Relaxed structures from a DFT study of monolayer MoS2 on a polar monolayer of α-In2Se3-type Al2Se3; 2×2 on √3×√3 cells, rotated by 30°, the polar layer strained to fit

They can include metastable forms, forms that only their symmetry keeps from distorting, and reference structures, such as a clean host or a free molecule. Many lattices were held, and may come from another functional.

A free-standing sheet (1 Mo and 2 S atoms), relaxed in r2SCAN+rVV10 with the lattice free:
3
Lattice="2.7463 -1.5856 0 2.7463 1.5856 0 0 0 18" pbc="T T F"
S 0 0 7.442
Mo 1.831 0 9
S 0 0 10.558

A free-standing sheet (2 Al and 3 Se atoms), relaxed in r2SCAN+rVV10:
5
Lattice="3.1712 -1.8309 0 3.1712 1.8309 0 0 0 21" pbc="T T F"
Se 0 0 7.354
Al 2.114 0 8.51
Se 2.114 0 10.807
Al 4.228 0 12.407
Se 0 0 13.643

A free-standing sheet (1 Mo and 2 S atoms), relaxed in rev-vdW-DF2 with the lattice free:
3
Lattice="2.7394 -1.5816 0 2.7394 1.5816 0 0 0 18" pbc="T T F"
S 0 0 7.429
Mo 1.826 0 9
S 0 0 10.571

A free-standing sheet (2 Al and 3 Se atoms), relaxed in rev-vdW-DF2:
5
Lattice="3.1632 -1.8263 0 3.1632 1.8263 0 0 0 21" pbc="T T F"
Se 0 0 7.308
Al 2.109 0 8.5
Se 2.109 0 10.819
Al 4.218 0 12.422
Se 0 0 13.688

A free-standing sheet (6 Al, 4 Mo, 8 S and 9 Se atoms), loosely relaxed in rev-vdW-DF2:
27
Lattice="5.4788 -3.1632 0 5.4788 3.1632 0 0 0 27" pbc="T T F"
Se 7.304 -2.108 7.036
Se 5.48 1.055 7.036
Se 9.131 1.053 7.036
Al 0 0 8.23
Al 3.653 0 8.226
Al 7.305 0 8.229
Se 3.653 0 10.545
Se 0 0 10.551
Se 7.305 0 10.55
Al 1.826 -1.054 12.152
Al 5.479 -1.055 12.152
Al 3.653 2.109 12.152
Se 3.652 -2.104 13.421
Se 1.83 1.053 13.421
Se 5.475 1.052 13.421
S 6.384 -1.577 16.81
S 3.653 0 16.8
S 9.131 -0.009 16.81
S 6.4 1.586 16.81
Mo 2.744 -1.583 18.379
Mo 0 0 18.381
Mo 5.478 0.005 18.379
Mo 2.736 1.579 18.379
S 6.389 -1.579 19.951
S 3.653 0 19.951
S 9.131 -0.004 19.951
S 6.395 1.583 19.951

A free-standing sheet (6 Al, 4 Mo, 8 S and 9 Se atoms), loosely relaxed in rev-vdW-DF2:
27
Lattice="5.4788 -3.1632 0 5.4788 3.1632 0 0 0 27" pbc="T T F"
Se 0 0 7.012
Se 3.653 0 7.018
Se 7.305 0 7.012
Al 5.481 -1.056 8.206
Al 9.131 -1.052 8.206
Al 7.303 2.108 8.206
Se 1.827 -1.054 10.526
Se 5.478 -1.054 10.526
Se 3.652 2.108 10.526
Al 7.3 -2.106 12.129
Al 9.132 1.048 12.129
Al 5.484 1.058 12.129
Se 0 0 13.406
Se 3.653 0 13.381
Se 7.305 0 13.405
S 6.391 -1.582 16.814
S 3.653 0 16.828
S 9.132 0 16.814
S 6.392 1.582 16.814
Mo 8.217 -1.58 18.39
Mo 0 0 18.387
Mo 5.48 0 18.39
Mo 8.218 1.58 18.39
S 6.391 -1.582 19.96
S 3.653 0 19.961
S 9.132 0 19.96
S 6.392 1.582 19.96

A free-standing sheet (6 Al, 4 Mo, 8 S and 9 Se atoms), relaxed in r2SCAN+rVV10:
27
Lattice="5.4927 -3.1712 0 5.4927 3.1712 0 0 0 27" pbc="T T F"
Se 1.831 -1.057 7.051
Se 5.492 -1.057 7.051
Se 3.662 2.114 7.051
Al 7.323 -2.114 8.207
Al 5.493 1.058 8.207
Al 9.154 1.056 8.207
Se 7.321 -2.113 10.505
Se 5.495 1.058 10.505
Se 9.155 1.054 10.505
Al 0 0 12.113
Al 3.662 0 12.093
Al 7.324 0 12.112
Se 1.838 -1.053 13.343
Se 5.486 -1.052 13.343
Se 3.661 2.106 13.343
S 6.415 -1.589 16.832
S 3.662 0 16.825
S 9.154 0.008 16.832
S 6.401 1.582 16.832
Mo 2.743 -1.583 18.389
Mo 0 0 18.39
Mo 5.492 -0.004 18.389
Mo 2.75 1.587 18.389
S 6.411 -1.587 19.948
S 3.662 0 19.947
S 9.154 0.003 19.948
S 6.405 1.584 19.948

A free-standing sheet (6 Al, 4 Mo, 8 S and 9 Se atoms), loosely relaxed in rev-vdW-DF2:
27
Lattice="5.4788 -3.1632 0 5.4788 3.1632 0 0 0 27" pbc="T T F"
Se 1.827 -1.054 7.025
Se 5.478 -1.054 7.025
Se 3.652 2.108 7.025
Al 0 0 8.291
Al 3.653 0 8.292
Al 7.305 0 8.291
Se 7.304 -2.108 9.895
Se 5.48 1.055 9.895
Se 9.131 1.053 9.895
Al 7.304 -2.108 12.214
Al 5.48 1.055 12.214
Al 9.131 1.053 12.214
Se 1.83 -1.053 13.408
Se 5.476 -1.052 13.408
Se 3.652 2.105 13.408
S 6.4 -1.586 16.825
S 3.653 0 16.816
S 9.131 0.009 16.825
S 6.384 1.577 16.825
Mo 2.736 -1.579 18.395
Mo 0 0 18.397
Mo 5.478 -0.004 18.395
Mo 2.744 1.583 18.395
S 6.395 -1.583 19.967
S 3.653 0 19.966
S 9.131 0.004 19.967
S 6.389 1.579 19.967

A free-standing sheet (6 Al, 4 Mo, 8 S and 9 Se atoms), loosely relaxed in rev-vdW-DF2:
27
Lattice="5.4788 -3.1632 0 5.4788 3.1632 0 0 0 27" pbc="T T F"
Se 0 0 7.006
Se 3.653 0 7.011
Se 7.305 0 7.006
Al 7.304 -2.108 8.274
Al 5.48 1.055 8.274
Al 9.131 1.053 8.274
Se 5.481 -1.056 9.877
Se 9.131 -1.052 9.877
Se 7.303 2.108 9.877
Al 5.486 -1.059 12.197
Al 9.132 -1.046 12.197
Al 7.298 2.105 12.197
Se 0 0 13.402
Se 3.653 0 13.367
Se 7.305 0 13.401
S 6.392 -1.582 16.822
S 3.653 0 16.836
S 9.132 0 16.822
S 6.392 1.582 16.822
Mo 8.218 -1.58 18.398
Mo 0 0 18.396
Mo 5.48 0 18.398
Mo 8.218 1.58 18.398
S 6.392 -1.582 19.968
S 3.653 0 19.97
S 9.132 0 19.968
S 6.392 1.582 19.968

A free-standing sheet (6 Al, 4 Mo, 8 S and 9 Se atoms), relaxed in r2SCAN+rVV10:
27
Lattice="5.4927 -3.1712 0 5.4927 3.1712 0 0 0 27" pbc="T T F"
Se 7.323 -2.114 7.051
Se 5.493 1.057 7.051
Se 9.154 1.056 7.051
Al 1.831 -1.057 8.287
Al 5.493 -1.057 8.287
Al 3.662 2.114 8.287
Se 0 0 9.892
Se 3.662 0 9.881
Se 7.324 0 9.891
Al 0 0 12.19
Al 3.662 0 12.177
Al 7.324 0 12.189
Se 3.661 -2.107 13.341
Se 1.838 1.054 13.341
Se 5.487 1.053 13.341
S 6.401 -1.582 16.833
S 3.662 0 16.826
S 9.154 -0.008 16.833
S 6.415 1.589 16.833
Mo 2.75 -1.587 18.39
Mo 0 0 18.391
Mo 5.492 0.004 18.39
Mo 2.743 1.583 18.39
S 6.406 -1.584 19.949
S 3.662 0 19.948
S 9.154 -0.003 19.949
S 6.411 1.587 19.949

A free-standing sheet (6 Al, 4 Mo, 8 S and 9 Se atoms), relaxed in rev-vdW-DF2:
27
Lattice="5.4788 -3.1632 0 5.4788 3.1632 0 0 0 27" pbc="T T F"
Se 1.827 -1.054 7.036
Se 5.478 -1.054 7.036
Se 3.652 2.108 7.036
Al 7.304 -2.108 8.228
Al 5.48 1.055 8.228
Al 9.131 1.053 8.228
Se 7.302 -2.107 10.548
Se 5.482 1.056 10.548
Se 9.131 1.051 10.548
Al 3.653 0 12.133
Al 0 0 12.16
Al 7.305 0 12.158
Se 1.835 -1.05 13.419
Se 5.47 -1.049 13.419
Se 3.652 2.098 13.419
S 6.399 -1.585 16.811
S 3.653 0 16.804
S 9.131 0.008 16.811
S 6.385 1.577 16.811
Mo 2.736 -1.579 18.381
Mo 0 0 18.382
Mo 5.478 -0.004 18.381
Mo 2.743 1.583 18.381
S 6.395 -1.583 19.953
S 3.653 0 19.952
S 9.131 0.004 19.953
S 6.389 1.58 19.953

A free-standing sheet (6 Al, 4 Mo, 8 S and 9 Se atoms), relaxed in rev-vdW-DF2:
27
Lattice="5.4788 -3.1632 0 5.4788 3.1632 0 0 0 27" pbc="T T F"
Se 7.304 -2.108 7.028
Se 5.479 1.055 7.028
Se 9.131 1.054 7.028
Al 1.826 -1.055 8.294
Al 5.479 -1.055 8.294
Al 3.653 2.109 8.294
Se 0 0 9.902
Se 3.653 0 9.889
Se 7.305 0 9.901
Al 0 0 12.223
Al 3.653 0 12.206
Al 7.305 0 12.221
Se 3.652 -2.1 13.41
Se 5.472 1.049 13.41
Se 1.834 1.051 13.41
S 6.385 -1.577 16.822
S 3.653 0 16.814
S 9.131 -0.009 16.822
S 6.399 1.586 16.822
Mo 2.743 -1.583 18.392
Mo 0 0 18.393
Mo 5.478 0.004 18.392
Mo 2.736 1.579 18.392
S 6.389 -1.579 19.963
S 3.653 0 19.963
S 9.131 -0.004 19.963
S 6.395 1.583 19.963

A free-standing sheet (1 Mo and 2 S atoms), relaxed in optB86b-vdW with the lattice free:
3
Lattice="2.7376 -1.5805 0 2.7376 1.5805 0 0 0 18" pbc="T T F"
S 0 0 7.429
Mo 1.825 0 9
S 0 0 10.571

A free-standing sheet (2 Al and 3 Se atoms), relaxed in optB86b-vdW:
5
Lattice="3.1611 -1.825 0 3.1611 1.825 0 0 0 21" pbc="T T F"
Se 0 0 7.307
Al 2.107 0 8.501
Se 2.107 0 10.819
Al 4.215 0 12.422
Se 0 0 13.689

A free-standing sheet (6 Al, 4 Mo, 8 S and 9 Se atoms), relaxed in optB86b-vdW:
27
Lattice="5.4751 -3.1611 0 5.4751 3.1611 0 0 0 27" pbc="T T F"
Se 1.826 -1.053 7.03
Se 5.475 -1.053 7.03
Se 3.65 2.107 7.03
Al 7.299 -2.107 8.224
Al 5.476 1.054 8.224
Al 9.125 1.053 8.224
Se 7.297 -2.106 10.544
Se 5.478 1.055 10.544
Se 9.125 1.05 10.544
Al 3.65 0 12.132
Al 0 0 12.154
Al 7.3 0 12.152
Se 1.833 -1.05 13.416
Se 5.467 -1.049 13.416
Se 3.65 2.098 13.416
S 6.395 -1.584 16.817
S 3.65 0 16.81
S 9.125 0.008 16.817
S 6.381 1.576 16.817
Mo 2.734 -1.578 18.387
Mo 0 0 18.388
Mo 5.474 -0.004 18.387
Mo 2.741 1.582 18.387
S 6.391 -1.582 19.959
S 3.65 0 19.958
S 9.125 0.003 19.959
S 6.385 1.579 19.959

A free-standing sheet (6 Al, 4 Mo, 8 S and 9 Se atoms), relaxed in optB86b-vdW:
27
Lattice="5.4751 -3.1611 0 5.4751 3.1611 0 0 0 27" pbc="T T F"
Se 3.65 -2.108 7.022
Se 7.3 -2.107 7.022
Se 5.476 1.054 7.022
Al 1.824 -1.054 8.29
Al 5.476 -1.054 8.29
Al 3.65 2.108 8.29
Se 0 0 9.898
Se 3.65 0 9.885
Se 7.3 0 9.896
Al 0 0 12.218
Al 3.65 0 12.201
Al 7.3 0 12.216
Se 3.649 -2.099 13.407
Se 5.468 1.049 13.407
Se 1.833 1.05 13.407
S 6.38 -1.576 16.827
S 3.65 0 16.819
S 9.125 -0.009 16.827
S 6.395 1.585 16.827
Mo 2.742 -1.582 18.397
Mo 0 0 18.399
Mo 5.474 0.004 18.397
Mo 2.734 1.578 18.397
S 6.385 -1.578 19.969
S 3.65 0 19.969
S 9.125 -0.004 19.969
S 6.391 1.582 19.969
